Relaxed structures from a DFT study of the etch step (*N)2(*NH)Si(NH2) + HCl(g) → (*N)2(*NH)SiCl + NH3(g) (HCl replacing NH2) on β-Si3N4(0001) with 6.0 NH2 and 6.0 NH per nm²

They can include metastable forms and reference structures, such as a clean host or a free molecule. Learned potentials proposed many of the starting structures, and made any amorphous part.

A slab (ClH46N69Si45), relaxed in r2SCAN+rVV10 with the first 60 atoms held:
161
Lattice="13.1581 0 0 -6.5791 11.3953 0 0 0 25" pbc="T T F"
H 10.907 0.976 6
H 6.859 1.361 6
H 1.971 1.461 6
H 4.328 4.775 6
H 0.28 5.159 6
H 8.55 5.26 6
H -2.251 8.573 6
H 6.859 8.958 6
H 1.971 9.058 6
H 4.546 1.866 6.36
H -0.657 2.727 6.36
H 9.269 3.005 6.359
H -2.033 5.664 6.36
H 5.922 6.525 6.36
H 2.689 6.803 6.359
H 4.546 9.463 6.36
H -0.657 10.323 6.36
H -3.89 10.602 6.359
N 8.772 0 7.197
Si 10.487 0.212 7.197
Si 7.731 1.379 7.197
Si 1.52 2.207 7.197
N -0.203 2.392 7.197
N 4.609 2.426 7.197
N 8.752 2.779 7.197
N 2.193 3.798 7.197
Si 3.908 4.011 7.197
Si 1.152 5.177 7.197
Si 8.099 6.006 7.197
N -1.97 6.225 7.197
N 6.376 6.191 7.197
N 2.173 6.577 7.197
N -4.386 7.597 7.197
Si -2.672 7.809 7.197
Si 7.731 8.975 7.197
Si 1.52 9.804 7.197
N -0.203 9.989 7.197
N 4.609 10.023 7.197
N -4.406 10.375 7.197
N 4.386 0 8.649
N 10.985 1.02 8.649
N 1.97 1.372 8.649
N 6.783 1.406 8.649
Si 5.059 1.591 8.649
Si -1.152 2.42 8.649
Si 9.251 3.586 8.649
N -2.193 3.799 8.649
N 4.406 4.818 8.649
N 0.203 5.205 8.649
N 8.549 5.171 8.649
Si -1.52 5.389 8.649
Si 5.427 6.218 8.649
Si 2.672 7.384 8.649
N 4.386 7.597 8.649
N -2.173 8.617 8.649
N 1.97 8.969 8.649
N 6.782 9.003 8.649
Si 5.059 9.188 8.649
Si -1.152 10.017 8.649
Si -3.908 11.183 8.649
N 8.772 0.002 10.123
Si 10.492 0.202 10.105
Si 7.74 1.39 10.102
Si 1.506 2.213 10.086
N -0.219 2.386 10.1
N 4.611 2.414 10.099
N 8.758 2.795 10.096
N 2.19 3.799 10.124
Si 3.91 4.006 10.102
Si 1.157 5.193 10.109
Si 8.083 6.005 10.103
N -1.959 6.209 10.098
N 6.359 6.191 10.096
N 2.181 6.592 10.093
N 8.771 7.596 10.128
Si -2.665 7.792 10.1
Si 7.737 8.984 10.102
Si 1.51 9.807 10.1
N -0.216 9.986 10.092
N 4.619 10.013 10.094
N -4.397 10.386 10.093
N 1.975 1.378 11.537
Si -3.898 11.191 11.545
N 10.978 1.004 11.56
N 6.796 1.409 11.557
Si 5.078 1.584 11.551
Si -1.171 2.401 11.562
Si 9.247 3.607 11.558
N 4.394 4.813 11.554
N 0.224 5.214 11.565
N 8.532 5.179 11.558
Si -1.493 5.383 11.564
Si 5.412 6.21 11.558
Si 2.669 7.404 11.554
N 4.389 7.605 11.649
N -2.175 8.601 11.553
N 1.957 8.979 11.552
N 6.798 9.028 11.558
Si 5.075 9.192 11.56
Si -1.157 9.996 11.55
N -2.185 11.388 11.644
N -2.191 3.797 11.656
Si 1.538 2.262 12.941
N -0.148 2.372 12.937
N 4.566 2.463 12.926
N 8.742 2.737 12.941
N 6.42 6.212 12.94
N -2.012 6.254 12.938
N 2.163 6.538 12.927
N -0.154 10.004 12.933
N 4.575 10.063 12.942
Si 10.48 0.236 13.042
Si 7.735 1.362 13.013
Si 3.906 4.039 13.031
Si 8.116 6.011 13.024
Si -2.681 7.817 13.015
Si 7.718 8.963 13.024
Si 1.544 9.799 13.022
N -4.389 10.333 12.953
Si 1.134 5.183 13.06
N 2.199 3.808 13.165
N -4.388 7.606 13.175
N 2.188 11.391 13.168
H 9.506 2.679 13.616
H -2.404 5.624 13.636
H 6.07 6.872 13.633
H 4.194 9.428 13.642
H -3.582 10.181 13.567
H -0.539 2.87 13.734
H 2.866 6.571 13.66
H -0.544 10.607 13.651
H 4.855 1.994 13.775
H 1.779 0.309 14.223
N 1.939 1.308 14.432
N 8.69 5.198 14.429
N -2.252 8.737 14.42
N 6.731 8.909 14.435
N 2.09 8.981 14.436
N 10.844 1.134 14.452
N 6.752 1.367 14.459
N 4.341 4.868 14.461
N 0.258 5.194 14.506
H 8.432 4.236 14.584
H -0.515 5.82 14.648
H 1.737 8.058 14.644
H -1.264 8.868 14.59
H 6.08 9.665 14.595
H 2.905 1.413 14.73
H 5.29 5.137 14.661
H 11.761 1.365 14.818
H 6.506 2.285 14.809
H 7.176 0.846 15.216
H 10.217 0.977 15.228
H 1.288 1.658 15.23
H 0.288 4.435 15.183
H 3.767 4.745 15.281
H 8.693 5.731 15.286
H -2.714 8.422 15.263
H 7.219 8.666 15.285
H 2.169 9.545 15.27
Cl 0.061 2.433 16.405

A slab (ClH43N68Si45), relaxed in r2SCAN+rVV10 with the first 60 atoms held:
157
Lattice="13.1581 0 0 -6.5791 11.3953 0 0 0 25" pbc="T T F"
H 10.907 0.976 6
H 6.859 1.361 6
H 1.971 1.461 6
H 4.328 4.775 6
H 0.28 5.159 6
H 8.55 5.26 6
H -2.251 8.573 6
H 6.859 8.958 6
H 1.971 9.058 6
H 4.546 1.866 6.36
H -0.657 2.727 6.36
H 9.269 3.005 6.359
H -2.033 5.664 6.36
H 5.922 6.525 6.36
H 2.689 6.803 6.359
H 4.546 9.463 6.36
H -0.657 10.323 6.36
H -3.89 10.602 6.359
N 8.772 0 7.197
Si 10.487 0.212 7.197
Si 7.731 1.379 7.197
Si 1.52 2.207 7.197
N -0.203 2.392 7.197
N 4.609 2.426 7.197
N 8.752 2.779 7.197
N 2.193 3.798 7.197
Si 3.908 4.011 7.197
Si 1.152 5.177 7.197
Si 8.099 6.006 7.197
N -1.97 6.225 7.197
N 6.376 6.191 7.197
N 2.173 6.577 7.197
N -4.386 7.597 7.197
Si -2.672 7.809 7.197
Si 7.731 8.975 7.197
Si 1.52 9.804 7.197
N -0.203 9.989 7.197
N 4.609 10.023 7.197
N -4.406 10.375 7.197
N 4.386 0 8.649
N 10.985 1.02 8.649
N 1.97 1.372 8.649
N 6.783 1.406 8.649
Si 5.059 1.591 8.649
Si -1.152 2.42 8.649
Si 9.251 3.586 8.649
N -2.193 3.799 8.649
N 4.406 4.818 8.649
N 0.203 5.205 8.649
N 8.549 5.171 8.649
Si -1.52 5.389 8.649
Si 5.427 6.218 8.649
Si 2.672 7.384 8.649
N 4.386 7.597 8.649
N -2.173 8.617 8.649
N 1.97 8.969 8.649
N 6.782 9.003 8.649
Si 5.059 9.188 8.649
Si -1.152 10.017 8.649
Si -3.908 11.183 8.649
N 8.772 0 10.13
Si 10.493 0.199 10.102
Si 7.739 1.389 10.101
Si 1.508 2.211 10.098
N -0.218 2.388 10.098
N 4.615 2.413 10.096
N 8.761 2.792 10.095
N 2.192 3.8 10.125
Si 3.913 4.001 10.101
Si 1.158 5.192 10.101
Si 8.085 6.007 10.102
N -1.964 6.21 10.093
N 6.36 6.189 10.095
N 2.18 6.592 10.095
N -4.385 7.597 10.128
Si -2.665 7.797 10.103
Si 7.737 8.984 10.102
Si 1.505 9.805 10.102
N -0.22 9.989 10.095
N 4.617 10.01 10.094
N -4.403 10.392 10.094
N 4.386 0.001 11.649
N 10.987 1.001 11.557
N 1.962 1.381 11.563
N 6.796 1.416 11.555
Si 5.077 1.584 11.553
Si -1.17 2.405 11.555
Si 9.245 3.603 11.556
N 4.409 4.803 11.554
N 0.212 5.22 11.553
N 8.53 5.174 11.556
Si -1.507 5.389 11.557
Si 5.417 6.208 11.557
Si 2.666 7.403 11.557
N 4.385 7.596 11.649
N -2.169 8.599 11.555
N 1.952 8.976 11.556
N 6.792 9.003 11.552
Si 5.076 9.182 11.556
Si -1.165 10.002 11.558
Si -3.911 11.19 11.557
N -2.193 3.798 11.65
N -0.163 2.415 12.944
N 4.567 2.462 12.93
N 8.752 2.726 12.937
N 6.418 6.21 12.943
N -2.015 6.256 12.937
N 2.165 6.533 12.94
N -0.157 10.014 12.937
N 4.565 10.05 12.934
N -4.417 10.312 12.917
Si 10.478 0.225 13.023
Si 7.725 1.362 13.018
Si 1.521 2.247 12.983
Si 3.899 4.032 13.017
Si 1.136 5.174 13.017
Si 8.115 6.004 13.022
Si -2.687 7.83 13.024
Si 7.718 8.957 13.019
Si 1.538 9.805 13.022
N 2.192 3.811 13.144
N 8.771 0 13.184
N 8.768 7.593 13.181
H 9.506 2.687 13.622
H -0.508 3.081 13.635
H -2.423 5.624 13.625
H 2.914 6.494 13.63
H 6.081 6.889 13.625
H 4.176 9.418 13.632
H -0.516 10.663 13.634
H 4.325 1.841 13.694
H -3.759 10.383 13.686
N 10.918 1.123 14.433
N 6.731 1.307 14.436
N 4.317 4.915 14.437
N 0.149 5.072 14.426
N 8.679 5.173 14.429
N -2.239 8.717 14.435
N 6.721 8.886 14.429
N 2.095 8.977 14.432
H 11.901 1.283 14.602
H 6.156 2.112 14.635
H 8.365 4.224 14.569
H 5.29 5.133 14.591
H -0.514 5.81 14.607
H 1.777 8.031 14.58
H -1.257 8.891 14.588
H 6.1 9.67 14.576
Cl 2.015 1.324 14.811
H 10.451 0.82 15.276
H 7.227 1.012 15.266
H 3.866 4.589 15.281
H 0.624 4.772 15.266
H 8.624 5.712 15.282
H -2.7 8.421 15.284
H 7.242 8.687 15.272
H 2.057 9.519 15.283
